Relaxed surfaces of Sc4GeTe4 (P21/m)

Miller indices refer to the conventional cell with roughly a = 16.8 Å, b = 4.1 Å, c = 14.2 Å, beta = 98.6°. A slab's termination, or an adsorbate's site, needn't be the most stable one. Unless it was free, the lattice is the bulk crystal's, which may come from another functional.

A (001) slab (4 Ge, 16 Sc and 16 Te atoms), relaxed in r2SCAN+rVV10:
36
Lattice="4.058 0 0 0 16.8055 0 0 0 28.4048" pbc="T T F"
Te 3.043 9.94 7.487
Te 1.014 13.601 8.071
Te 3.043 0.367 8.892
Sc 1.014 8.777 9.076
Sc 3.043 12.144 9.354
Te 1.014 3.833 9.646
Sc 1.014 15.651 10.079
Te 3.043 7.149 10.358
Sc 3.043 2.399 10.975
Te 1.014 10.691 11.116
Te 3.043 14.028 11.697
Sc 1.014 5.596 11.91
Te 1.014 0.656 12.475
Sc 3.043 9.045 12.687
Ge 3.043 4.169 13.154
Sc 1.014 12.562 13.429
Ge 1.014 7.63 13.858
Sc 3.043 15.85 14.022
Sc 1.014 2.875 14.383
Ge 3.043 11.095 14.547
Sc 3.043 6.162 14.976
Ge 1.014 14.556 15.251
Sc 1.014 9.68 15.718
Te 3.043 1.263 15.93
Sc 3.043 13.129 16.495
Te 1.014 4.697 16.707
Te 3.043 8.034 17.288
Sc 1.014 16.326 17.43
Te 1.014 11.576 18.047
Sc 3.043 3.074 18.326
Te 3.043 14.892 18.759
Sc 1.014 6.581 19.051
Sc 3.043 9.948 19.328
Te 1.014 1.552 19.513
Te 3.043 5.123 20.333
Te 1.014 8.784 20.917

A (311) slab (16 Ge, 64 Sc and 64 Te atoms), relaxed in r2SCAN+rVV10:
144
Lattice="14.9261 0 0 1.1489 20.7198 0 0 0 27.3149" pbc="T T F"
Te 11.262 5.077 6.635
Te 7.666 17.314 6.668
Te 10.912 9.378 6.969
Te 10.286 13.611 7.228
Sc 9.728 3.242 7.822
Te 8.225 0.782 7.932
Sc 9.704 7.117 7.861
Sc 9.17 11.224 8.07
Te 7.554 4.87 8.24
Te 7.173 8.765 8.277
Sc 8.259 15.061 8.331
Te 6.529 12.742 8.381
Sc 7.47 19.375 8.606
Ge 6.002 16.948 8.703
Sc 5.85 2.49 8.801
Ge 4.316 0.304 8.91
Sc 5.28 6.511 8.982
Ge 3.845 4.252 9.095
Sc 4.901 10.309 9.063
Ge 3.288 8.243 9.243
Te 2.77 12.321 9.201
Sc 4.595 14.682 9.294
Te 2.191 16.364 9.317
Sc 4.079 18.756 9.447
Te 1.615 20.371 9.505
Sc 2.347 2.029 9.659
Te 14.868 3.652 9.713
Sc 1.163 9.837 9.739
Sc 1.79 5.952 9.757
Te 14.375 7.634 9.761
Te 13.813 11.681 9.878
Sc 15.398 13.997 9.924
Te 13.177 15.774 10.086
Sc 14.898 18.022 10.131
Sc 13.279 1.423 10.338
Te 12.63 19.821 10.276
Te 10.811 3.053 10.426
Te 10.267 7.104 10.641
Sc 9.096 0.739 10.794
Te 9.592 11.234 10.85
Te 9.025 15.262 11.01
Sc 8.63 4.891 11.145
Sc 8.13 8.888 11.219
Te 8.502 19.199 11.261
Sc 7.36 13.001 11.426
Sc 6.661 16.847 11.409
Te 6.801 2.512 11.516
Sc 4.813 0.179 11.614
Te 6.241 6.503 11.689
Sc 4.223 4.18 11.792
Te 5.634 10.49 11.769
Sc 3.748 8.077 11.907
Ge 5.087 14.604 11.864
Ge 4.527 18.614 12.056
Sc 3.523 12.447 12.234
Ge 2.792 1.922 12.294
Sc 3.06 16.355 12.332
Ge 2.214 5.933 12.43
Te 1.672 10.049 12.544
Sc 14.813 7.489 12.597
Sc 2.449 20.38 12.552
Sc 0.654 3.68 12.701
Sc 14.03 11.609 12.723
Te 1.078 14.029 12.664
Sc 13.535 15.66 12.932
Te 15.48 18.008 12.851
Te 13.766 1.32 13.041
Te 13.204 5.262 13.106
Te 12.609 9.281 13.248
Sc 13.103 19.752 13.206
Te 11.919 13.412 13.384
Te 11.393 17.445 13.621
Te 9.725 0.763 13.694
Te 9.199 4.797 13.931
Te 8.508 8.927 14.067
Sc 9.163 19.177 14.109
Te 7.914 12.947 14.209
Te 7.351 16.889 14.274
Sc 7.583 2.549 14.383
Te 5.638 0.2 14.464
Sc 7.087 6.6 14.592
Sc 5.537 14.529 14.614
Te 5.113 4.18 14.651
Sc 6.304 10.72 14.718
Te 4.52 8.16 14.771
Sc 4.892 18.548 14.763
Ge 3.977 12.275 14.885
Sc 3.132 1.854 14.983
Ge 3.4 16.286 15.021
Sc 2.668 5.761 15.081
Ge 2.813 20.315 15.259
Sc 2.443 10.132 15.408
Ge 1.104 3.605 15.451
Te 0.557 7.719 15.546
Sc 1.968 14.029 15.523
Te 14.876 11.706 15.626
Sc 1.379 18.029 15.701
Te 14.317 15.697 15.799
Sc 14.457 1.362 15.906
Sc 13.757 5.207 15.889
Sc 12.987 9.32 16.096
Te 13.765 19.73 16.054
Sc 12.488 13.318 16.17
Te 12.093 2.946 16.305
Te 11.525 6.975 16.465
Sc 12.022 17.47 16.521
Te 10.851 11.104 16.674
Te 10.306 15.155 16.888
Sc 7.838 16.785 16.977
Te 9.637 19.108 17.039
Sc 6.22 0.186 17.184
Te 7.94 2.435 17.229
Sc 5.72 4.211 17.39
Te 7.305 6.527 17.437
Sc 5.029 8.372 17.576
Te 6.743 10.575 17.554
Sc 4.401 12.256 17.558
Te 6.25 14.557 17.602
Sc 3.844 16.179 17.656
Te 5.726 18.557 17.809
Sc 3.262 20.173 17.868
Te 4 1.844 17.998
Sc 1.596 3.527 18.021
Te 3.422 5.888 18.114
Ge 2.904 9.965 18.072
Ge 2.346 13.956 18.22
Sc 1.29 7.899 18.252
Sc 0.911 11.698 18.333
Ge 1.876 17.905 18.404
Sc 15.268 15.718 18.514
Ge 0.19 1.261 18.612
Sc 14.797 19.554 18.709
Te 14.589 5.466 18.934
Sc 12.859 3.148 18.984
Te 13.945 9.443 19.038
Te 13.563 13.339 19.075
Sc 11.947 6.985 19.245
Te 12.892 17.427 19.383
Sc 11.413 11.092 19.453
Sc 11.39 14.967 19.493
Te 10.832 4.598 20.087
Te 10.206 8.83 20.346
Te 13.452 0.895 20.647
Te 9.855 13.131 20.68

A (100) slab (4 Ge, 16 Sc and 16 Te atoms), relaxed in r2SCAN+rVV10 with the first 18 atoms held:
36
Lattice="4.058 0 0 0 14.3639 0 0 0 31.7951" pbc="T T F"
Sc 3.043 1.736 12.441
Sc 3.043 8.831 12.482
Sc 1.014 5.688 12.669
Te 1.014 3.09 14.219
Ge 3.043 6.632 14.237
Te 1.014 10.152 14.24
Te 3.043 13.833 14.242
Sc 1.014 7.615 15.8
Sc 1.014 0.682 15.927
Sc 3.043 11.437 15.868
Sc 3.043 4.504 15.995
Te 3.043 1.966 17.555
Ge 1.014 5.486 17.559
Te 3.043 9.029 17.576
Te 1.014 12.65 17.553
Sc 3.043 6.431 19.126
Sc 1.014 3.287 19.313
Sc 1.014 10.383 19.354
Te 3.043 4.411 7.506
Te 3.043 8.862 7.52
Sc 1.014 3.427 9.247
Sc 1.014 9.868 9.349
Sc 3.043 6.785 9.358
Te 1.014 0.881 10.601
Ge 1.014 7.677 10.914
Te 3.043 11.228 10.882
Te 3.043 4.306 11.143
Te 1.014 7.812 20.652
Te 1.014 0.89 20.913
Ge 3.043 4.441 20.881
Te 3.043 11.238 21.194
Sc 3.043 2.251 22.446
Sc 1.014 5.334 22.437
Sc 3.043 8.691 22.548
Te 1.014 3.256 24.275
Te 1.014 7.707 24.289

A (212) slab (16 Ge, 64 Sc and 64 Te atoms), relaxed in r2SCAN+rVV10 with the first 64 atoms held:
144
Lattice="16.4982 0 0 2.0376 18.5511 0 0 0 28.914" pbc="T T F"
Sc 10.568 13.507 11.729
Te 16.721 11.297 11.921
Ge 4.278 11.393 11.925
Te 8.357 11.394 11.897
Te 12.528 11.439 11.948
Sc 6.098 9.371 12.078
Sc 10.537 9.497 12.338
Sc 2.363 9.442 12.358
Te 8.36 7.416 12.543
Te 12.51 7.388 12.546
Ge 4.277 7.39 12.557
Te 16.713 7.371 12.587
Sc 6.131 5.35 12.722
Sc 10.456 5.361 12.854
Sc 14.597 5.41 12.888
Sc 2.424 5.421 13.02
Ge 4.277 3.381 13.186
Te 8.34 3.399 13.156
Te 12.542 3.382 13.196
Te 16.693 3.355 13.199
Sc 6.192 1.329 13.384
Sc 14.516 1.274 13.404
Sc 2.457 1.4 13.664
Te 2.236 17.927 13.845
Ge 6.314 17.928 13.817
Te 14.562 17.882 13.794
Te 10.37 18.025 13.821
Sc 16.523 15.815 14.013
Sc 8.381 16.072 14.207
Sc 4.434 16.053 14.309
Te 6.308 13.825 14.396
Te 14.677 13.758 14.438
Te 2.287 13.941 14.518
Te 10.417 14.007 14.476
Sc 4.162 11.712 14.605
Sc 16.713 11.693 14.707
Sc 8.571 11.951 14.901
Te 14.724 9.74 15.093
Ge 2.282 9.837 15.097
Te 6.36 9.838 15.069
Te 10.532 9.883 15.12
Sc 4.102 7.815 15.25
Sc 8.54 7.941 15.51
Sc 16.865 7.886 15.53
Ge 2.281 5.834 15.728
Te 10.514 5.832 15.718
Te 6.364 5.86 15.715
Te 14.717 5.815 15.758
Sc 4.134 3.794 15.894
Sc 8.46 3.805 16.026
Sc 12.6 3.854 16.06
Sc 0.428 3.865 16.192
Te 6.343 1.843 16.327
Ge 2.281 1.825 16.357
Te 10.546 1.826 16.368
Te 14.697 1.798 16.371
Sc 6.233 18.324 16.556
Sc 14.557 18.269 16.576
Sc 2.498 18.395 16.836
Te 12.566 16.326 16.966
Ge 4.318 16.372 16.989
Te 16.738 16.371 17.017
Te 8.373 16.469 16.993
Sc 14.526 14.259 17.185
Te 0.787 2.376 7.293
Sc 2.108 0.109 7.999
Te 6.419 16.881 8.017
Te 2.23 16.731 8.051
Te 10.299 12.766 8.523
Te 2.325 12.837 8.618
Sc 8.056 14.569 8.562
Sc 4.336 14.778 8.618
Ge 6.226 12.827 8.782
Te 8.185 0.74 8.893
Te 14.319 8.861 8.893
Sc 8.04 10.871 9.123
Te 10.251 8.819 9.287
Te 2.2 8.908 9.278
Sc 12.236 10.772 9.305
Sc 4.336 10.897 9.297
Ge 6.256 8.915 9.353
Sc 7.995 6.911 9.768
Sc 12.442 6.889 9.8
Sc 16.579 7.137 9.839
Te 10.28 4.916 9.875
Te 14.594 4.991 9.91
Sc 4.329 7.037 9.936
Sc 16.635 2.862 9.957
Te 2.158 5.017 9.983
Ge 6.157 5.012 9.958
Sc 7.961 3.169 10.352
Te 14.58 0.945 10.574
Ge 6.155 1.007 10.605
Sc 4.349 3.121 10.556
Te 2.206 0.921 10.71
Te 12.199 15.586 10.866
Sc 1.951 17.353 10.851
Sc 10.261 17.508 11.113
Sc 6.401 17.574 11.092
Te 16.638 15.283 11.247
Te 8.278 15.357 11.266
Te 4.245 15.486 11.393
Sc 2.203 13.207 11.482
Sc 6.122 13.229 11.501
Sc 2.474 14.537 17.413
Sc 6.392 14.559 17.432
Te 4.351 12.28 17.521
Te 16.816 12.409 17.648
Te 8.456 12.483 17.667
Sc 2.195 10.192 17.822
Sc 14.833 10.258 17.801
Te 12.895 12.179 18.048
Sc 6.645 10.413 18.063
Te 4.352 8.293 18.204
Ge 16.902 8.207 18.309
Te 8.476 8.27 18.34
Sc 2.209 6.093 18.358
Sc 15.095 6.046 18.562
Te 4.4 4.198 18.931
Sc 2.229 2.177 18.978
Te 8.462 4.224 19.004
Ge 16.9 4.203 18.956
Te 12.776 4.299 19.039
Sc 6.421 6.352 18.957
Sc 6.478 2.077 19.075
Sc 10.615 2.326 19.114
Sc 15.061 2.303 19.146
Ge 0.303 0.3 19.561
Te 4.358 0.307 19.636
Te 12.806 0.396 19.627
Sc 4.26 16.868 19.617
Sc 12.858 16.994 19.609
Sc 17.054 16.895 19.791
Te 8.738 0.353 20.021
Te 14.872 8.475 20.021
Ge 2.37 14.939 20.132
Sc 4.26 12.987 20.296
Te 6.271 14.929 20.296
Sc 17.038 13.196 20.352
Te 14.795 14.999 20.391
Sc 4.45 9.105 20.915
Te 2.177 10.885 20.897
Te 6.365 11.034 20.863
Te 5.771 6.838 21.621

A (100) slab (4 Ge, 16 Sc and 16 Te atoms), relaxed in r2SCAN+rVV10:
36
Lattice="4.058 0 0 0 14.3639 0 0 0 31.7951" pbc="T T F"
Te 1.014 7.999 7.431
Te 3.043 4.286 7.522
Sc 3.043 6.811 9.152
Sc 1.014 3.432 9.303
Sc 1.014 9.829 9.552
Te 1.014 0.846 10.536
Te 3.043 11.273 10.759
Ge 1.014 7.651 11.017
Te 3.043 4.372 11.189
Sc 3.043 1.705 12.352
Sc 3.043 8.789 12.456
Sc 1.014 5.711 12.834
Te 1.014 3 14.198
Te 1.014 10.189 14.204
Te 3.043 13.837 14.2
Ge 3.043 6.686 14.33
Sc 1.014 7.659 15.842
Sc 3.043 11.452 15.838
Sc 1.014 0.666 15.957
Sc 3.043 4.459 15.954
Ge 1.014 5.432 17.465
Te 3.043 1.93 17.591
Te 3.043 9.118 17.597
Te 1.014 12.646 17.596
Sc 3.043 6.408 18.961
Sc 1.014 3.33 19.339
Sc 1.014 10.413 19.443
Te 1.014 7.747 20.606
Ge 3.043 4.467 20.778
Te 1.014 0.846 21.036
Te 3.043 11.272 21.259
Sc 3.043 2.29 22.244
Sc 3.043 8.687 22.492
Sc 1.014 5.307 22.643
Te 1.014 7.832 24.273
Te 3.043 4.12 24.364

A (212) slab (16 Ge, 64 Sc and 64 Te atoms), relaxed in r2SCAN+rVV10:
144
Lattice="16.4982 0 0 2.0376 18.5511 0 0 0 27.7098" pbc="T T F"
Te 7.974 15.034 7.149
Te 17.61 15.365 7.257
Te 12.104 11.453 7.427
Sc 10.082 13.267 7.923
Te 16.749 11.122 8.028
Sc 2.244 12.983 8.001
Sc 6.306 12.989 8.047
Te 12.441 7.131 8.235
Te 8.295 11.068 8.164
Ge 4.307 11.268 8.196
Sc 10.726 9.421 8.638
Te 16.794 7.269 8.71
Sc 6.041 9.254 8.74
Te 8.385 7.379 8.791
Sc 2.393 9.31 8.752
Ge 4.285 7.336 8.933
Te 10.072 18.062 9.22
Te 12.633 3.397 9.335
Te 16.687 3.386 9.269
Te 8.317 3.451 9.341
Sc 6.102 5.387 9.339
Sc 10.454 5.385 9.27
Sc 14.621 5.546 9.283
Ge 4.286 3.437 9.449
Sc 2.423 5.406 9.433
Te 14.734 17.927 9.744
Sc 6.116 1.395 9.752
Sc 14.679 1.374 9.86
Sc 16.727 15.816 9.857
Sc 2.455 1.488 10.007
Sc 8.287 16.135 10.048
Te 2.316 18.005 9.957
Ge 6.229 18.014 9.979
Te 14.776 13.796 10.423
Te 10.375 14.029 10.534
Sc 4.454 16.182 10.611
Te 6.266 13.838 10.716
Te 2.35 13.931 10.735
Sc 16.675 11.636 10.86
Sc 4.163 11.677 10.915
Sc 8.598 11.939 11.161
Te 14.693 9.703 11.255
Ge 2.264 9.829 11.391
Te 10.591 9.896 11.391
Te 6.39 9.845 11.528
Sc 4.093 7.805 11.635
Sc 16.863 7.852 11.709
Sc 8.588 7.958 11.808
Te 14.688 5.827 12.045
Te 10.561 5.855 12.035
Sc 4.148 3.787 12.143
Ge 2.279 5.836 12.076
Sc 8.475 3.795 12.236
Sc 12.586 3.811 12.25
Te 6.406 5.902 12.169
Sc 0.441 3.857 12.376
Te 6.399 1.834 12.62
Te 10.539 1.802 12.56
Te 14.69 1.79 12.617
Sc 14.524 18.192 12.572
Ge 2.303 1.857 12.659
Sc 6.266 18.309 12.707
Te 8.399 16.444 12.981
Sc 2.532 18.387 12.975
Te 12.531 16.305 13.07
Te 16.747 16.355 13.068
Sc 14.526 14.242 13.175
Ge 4.336 16.372 13.255
Sc 2.448 14.495 13.679
Sc 6.436 14.566 13.662
Te 12.681 12.206 13.803
Te 16.772 12.383 13.827
Te 4.33 12.27 13.883
Te 8.42 12.447 13.906
Sc 14.665 10.087 14.048
Sc 2.155 10.159 14.03
Ge 16.766 8.281 14.455
Sc 6.576 10.411 14.535
Te 4.354 8.298 14.642
Te 8.57 8.349 14.64
Sc 2.071 6.266 14.735
Te 12.702 8.21 14.729
Sc 14.835 6.345 15.003
Ge 16.761 4.245 15.051
Te 4.374 4.313 15.092
Te 8.525 4.3 15.15
Te 12.665 4.268 15.09
Sc 6.577 6.461 15.138
Sc 2.125 2.246 15.334
Te 12.658 0.2 15.541
Sc 6.478 2.291 15.46
Sc 10.589 2.307 15.474
Ge 0.287 0.266 15.634
Sc 14.916 2.315 15.566
Te 8.503 0.247 15.674
Te 4.376 0.276 15.664
Sc 12.514 16.695 15.902
Sc 4.239 16.802 16.001
Sc 17.009 16.849 16.075
Te 14.711 14.809 16.182
Ge 2.34 14.824 16.319
Te 10.511 14.758 16.319
Sc 12.504 12.715 16.549
Te 6.408 14.951 16.455
Sc 4.427 13.017 16.85
Sc 16.939 12.976 16.795
Te 2.254 10.722 16.975
Te 14.836 10.816 16.993
Sc 16.647 8.471 17.098
Te 10.727 10.625 17.176
Te 6.326 10.857 17.287
Sc 16.609 4.615 17.703
Ge 14.873 6.639 17.73
Sc 12.814 8.518 17.661
Sc 4.385 4.729 17.85
Te 2.287 6.648 17.752
Sc 4.374 8.838 17.853
Sc 12.948 4.707 17.958
Te 6.367 6.726 17.966
Sc 0.143 0.696 18.277
Ge 14.778 2.665 18.261
Sc 4.443 0.557 18.427
Sc 8.61 0.718 18.44
Sc 12.962 0.715 18.37
Te 2.377 2.717 18.44
Te 6.431 2.706 18.375
Te 10.747 2.651 18.369
Te 11.029 6.591 18.49
Ge 16.817 17.317 18.777
Te 12.717 17.275 18.919
Sc 2.21 15.344 18.958
Sc 15.06 15.399 18.97
Te 4.307 17.384 19
Sc 10.375 15.232 19.072
Ge 16.794 13.385 19.514
Te 12.807 13.586 19.545
Te 8.66 17.523 19.475
Sc 2.359 11.671 19.709
Sc 14.796 11.665 19.663
Te 4.353 13.531 19.682
Sc 11.02 11.386 19.787
Te 8.998 13.2 20.283
Te 3.491 9.289 20.453
Te 13.127 9.62 20.561

A (211) slab (12 Ge, 48 Sc and 48 Te atoms), relaxed in r2SCAN+rVV10 with the first 41 atoms held:
108
Lattice="14.9261 0 0 0.0457 18.6626 0 0 0 25.5102" pbc="T T F"
Te 10.687 15.035 10.935
Sc 3.507 5.645 11.002
Te 1.065 7.348 11.09
Sc 8.436 16.871 11.151
Ge 6.152 18.496 11.249
Te 11.365 10.946 11.445
Sc 4.094 1.65 11.531
Te 1.594 3.352 11.6
Sc 9.198 12.793 11.693
Te 6.697 14.414 11.721
Sc 14.203 5.172 11.786
Te 11.897 6.916 11.938
Sc 4.625 16.43 12.084
Te 2.195 18.059 12.138
Sc 14.666 1.051 12.212
Sc 9.716 8.802 12.201
Te 7.306 10.456 12.275
Sc 4.876 12.085 12.329
Te 12.484 2.936 12.475
Sc 10.178 4.681 12.627
Te 2.804 14.101 12.692
Sc 0.303 15.722 12.72
Te 7.861 6.501 12.813
Sc 5.361 8.203 12.882
Te 13.062 17.569 12.968
Ge 3.349 10.019 13.164
Te 8.391 2.504 13.323
Sc 1.065 11.644 13.262
Sc 5.949 4.208 13.411
Te 13.74 13.48 13.478
Ge 3.901 6.038 13.688
Sc 1.784 7.874 13.947
Te 8.979 17.263 13.884
Sc 6.568 0.216 13.952
Te 14.345 9.49 14.015
Ge 4.452 2.052 14.21
Te 9.584 13.273 14.42
Sc 2.403 3.883 14.487
Te 14.888 5.586 14.575
Sc 7.333 15.109 14.636
Ge 5.049 16.734 14.734
Te 11.208 16.869 6.799
Te 12.11 12.628 7.44
Ge 7.004 1.551 7.74
Sc 9.15 18.431 7.767
Te 2.591 5.104 7.959
Te 12.935 8.398 7.981
Sc 10.294 14.63 8.167
Te 7.626 16.052 8.179
Sc 4.986 3.128 8.252
Te 3.116 1.021 8.456
Sc 0.197 6.672 8.526
Sc 10.936 10.559 8.715
Te 8.375 12.158 8.725
Sc 5.674 18.159 8.689
Sc 0.97 2.869 8.931
Te 13.474 4.496 8.951
Te 3.871 15.781 9.028
Sc 6.008 13.761 9.089
Te 8.956 8.263 9.225
Sc 11.264 6.471 9.265
Te 14.204 0.629 9.387
Sc 1.5 17.465 9.474
Sc 6.485 9.967 9.598
Ge 4.457 11.739 9.65
Te 9.451 4.335 9.778
Te 14.906 15.191 9.875
Sc 2.301 13.423 9.962
Sc 7.073 6.065 10.125
Ge 5.025 7.808 10.17
Te 10.041 0.353 10.306
Sc 7.663 1.992 10.354
Te 0.611 11.238 10.389
Sc 2.977 9.637 10.55
Ge 5.569 3.862 10.712
Sc 8.008 10.989 14.941
Te 10.202 9.181 15.014
Te 0.409 1.558 15.07
Sc 2.952 18.57 15.069
Te 5.678 12.671 15.218
Sc 13.074 3.395 15.491
Te 10.742 5.172 15.523
Sc 8.497 6.973 15.488
Te 1.075 16.262 15.598
Sc 3.859 10.396 15.707
Sc 13.481 17.834 15.709
Sc 3.606 14.726 15.776
Te 6.281 8.76 15.916
Sc 9.11 2.783 15.988
Sc 4.424 6.422 16.245
Te 1.835 12.373 16.2
Sc 14.111 13.919 16.228
Te 11.435 1.227 16.278
Te 6.88 4.747 16.428
Ge 2.432 8.282 16.609
Sc 0.141 10.12 16.65
Sc 4.951 2.497 16.797
Te 12.198 15.81 16.935
Te 7.35 0.772 16.958
Ge 3.015 4.368 17.126
Sc 0.931 5.955 17.224
Sc 5.308 17.518 17.314
Te 12.985 11.699 17.432
Ge 3.288 0.543 17.613
Sc 1.438 2.382 17.656
Te 14.022 3.964 18.169
Te 4.715 15.022 18.279
Te 0.883 8.346 18.759

A (10-1) slab (4 Ge, 16 Sc and 16 Te atoms), relaxed in r2SCAN+rVV10 with the first 18 atoms held:
36
Lattice="4.058 0 0 0 20.5971 0 0 0 23.8627" pbc="T T F"
Te 3.043 11.174 10.304
Sc 1.014 13.123 10.316
Sc 1.014 4.987 10.448
Te 3.043 2.915 10.529
Te 3.043 7.063 10.458
Te 3.043 15.414 10.456
Sc 1.014 17.649 10.452
Ge 3.043 19.431 10.495
Sc 1.014 0.716 10.562
Te 1.014 13.151 13.228
Sc 3.043 19.615 13.214
Ge 1.014 0.841 13.373
Te 1.014 4.952 13.4
Sc 3.043 7.186 13.351
Te 1.014 9.129 13.354
Sc 3.043 15.065 13.417
Te 1.014 17.359 13.363
Sc 3.043 2.684 13.498
Te 1.014 9.305 6.937
Te 1.014 17.335 7.427
Te 1.014 5.271 7.542
Ge 1.014 13.324 7.496
Te 1.014 0.839 7.621
Sc 3.043 11.439 7.552
Sc 3.043 15.073 7.624
Sc 3.043 7.285 7.671
Sc 3.043 19.501 7.857
Sc 1.014 1.029 16.026
Sc 1.014 17.299 16.149
Sc 1.014 4.634 16.213
Sc 1.014 9.116 16.217
Ge 3.043 2.825 16.256
Te 3.043 15.341 16.337
Te 3.043 6.795 16.395
Te 3.043 19.429 16.396
Te 3.043 10.83 16.875
